Relaxed crystal structures

UNiGe (Pnma), relaxed in PBEsol:
{"group": "Pnma", "cell": {"a": 7.176, "b": 3.706, "c": 7.137}, "sites": [["U", "4c", -0.0096, 0.25, 0.1296], ["Ni", "4c", 0.18, 0.25, 0.6171], ["Ge", "4c", 0.3426, 0.25, 0.9124]]}

NpCoGe (Pnma), relaxed in r2SCAN:
{"group": "Pnma", "cell": {"a": 7.239, "b": 4.382, "c": 6.745}, "sites": [["Np", "4c", -0.0274, 0.25, 0.1868], ["Co", "4c", 0.1516, 0.25, 0.5653], ["Ge", "4c", 0.3063, 0.25, 0.8918]]}

PaNiGe (Pnma), relaxed in r2SCAN:
{"group": "Pnma", "cell": {"a": 7.078, "b": 4.205, "c": 7.167}, "sites": [["Pa", "4c", -0.0126, 0.25, 0.2104], ["Ni", "4c", 0.1998, 0.25, 0.5822], ["Ge", "4c", 0.296, 0.25, 0.9108]]}

UNiGe (Imm2), relaxed in r2SCAN:
{"group": "Imm2", "cell": {"a": 4.181, "b": 7.388, "c": 7.114}, "sites": [["U", "2a", 0, 0, 0.54], ["U", "2b", 0, 0.5, 0.518], ["Ge", "4d", 0, 0.2446, 0.1939], ["Ni", "4d", 0, 0.2975, 0.8584]]}

YNiGe (Imm2), no spin, relaxed in r2SCAN:
{"group": "Imm2", "cell": {"a": 4.162, "b": 7.331, "c": 7.136}, "sites": [["Y", "2a", 0, 0, 0.54], ["Y", "2b", 0, 0.5, 0.5029], ["Ge", "4d", 0, 0.233, 0.1858], ["Ni", "4d", 0, 0.2833, 0.8528]]}

NpGaGe (Cc), relaxed in r2SCAN:
{"group": "Cc", "cell": {"a": 5.995, "b": 5.963, "c": 7.816, "beta": 111.86}, "sites": [["Np", "4a", 0, 0.1149, 0], ["Ga", "4a", 0.1179, 0.4155, 0.666], ["Ge", "4a", 0.3869, 0.103, 0.8331]]}

NpGeSi (Cc), relaxed in r2SCAN:
{"group": "Cc", "cell": {"a": 5.699, "b": 5.695, "c": 8.071, "beta": 110.27}, "sites": [["Np", "4a", 0, 0.1202, 0], ["Si", "4a", 0.0912, 0.3854, 0.6599], ["Ge", "4a", 0.4068, 0.1164, 0.8328]]}

PaNiGe (F-43m), relaxed in r2SCAN:
{"group": "F-43m", "cell": {"a": 6.154}, "sites": [["Pa", "4a", 0, 0, 0], ["Ni", "4c", 0.25, 0.25, 0.25], ["Ge", "4b", 0.5, 0.5, 0.5]]}

PaCoGe (C2/m), relaxed in r2SCAN:
{"group": "C2/m", "cell": {"a": 6.573, "b": 4.363, "c": 7.676, "beta": 95.89}, "sites": [["Pa", "2a", 0, 0, 0], ["Pa", "2c", 0, 0, 0.5], ["Co", "4i", 0.2632, 0, 0.2174], ["Ge", "4i", 0.3718, 0, 0.7334]]}

PaBeGe (P63/mmc), relaxed in PBEsol:
{"group": "P6_3/mmc", "cell": {"a": 3.828, "c": 8.18}, "sites": [["Pa", "2a", 0, 0, 0], ["Be", "2c", "1/3", "2/3", 0.25], ["Ge", "2d", "1/3", "2/3", 0.75]]}

PaCuGe (P63/mmc), relaxed in PBEsol:
{"group": "P6_3/mmc", "cell": {"a": 4.06, "c": 7.751}, "sites": [["Pa", "2a", 0, 0, 0], ["Cu", "2c", "1/3", "2/3", 0.25], ["Ge", "2d", "1/3", "2/3", 0.75]]}

PaBeGe (P63/mmc), relaxed in r2SCAN:
{"group": "P6_3/mmc", "cell": {"a": 3.862, "c": 8.293}, "sites": [["Pa", "2a", 0, 0, 0], ["Be", "2c", "1/3", "2/3", 0.25], ["Ge", "2d", "1/3", "2/3", 0.75]]}

PaBeGe (I41md), relaxed in r2SCAN:
{"group": "I4_1md", "cell": {"a": 3.98, "c": 13.543}, "sites": [["Pa", "4a", 0, 0, 0], ["Be", "4a", 0, 0, 0.4161], ["Ge", "4a", 0, 0, 0.5834]]}

PaBeGe (P4/nmm), relaxed in r2SCAN:
{"group": "P4/nmm", "origin": 2, "cell": {"a": 4.102, "c": 6.296}, "sites": [["Pa", "2c", 0.25, 0.25, 0.6809], ["Be", "2a", 0.75, 0.25, 0], ["Ge", "2c", 0.25, 0.25, 0.2073]]}
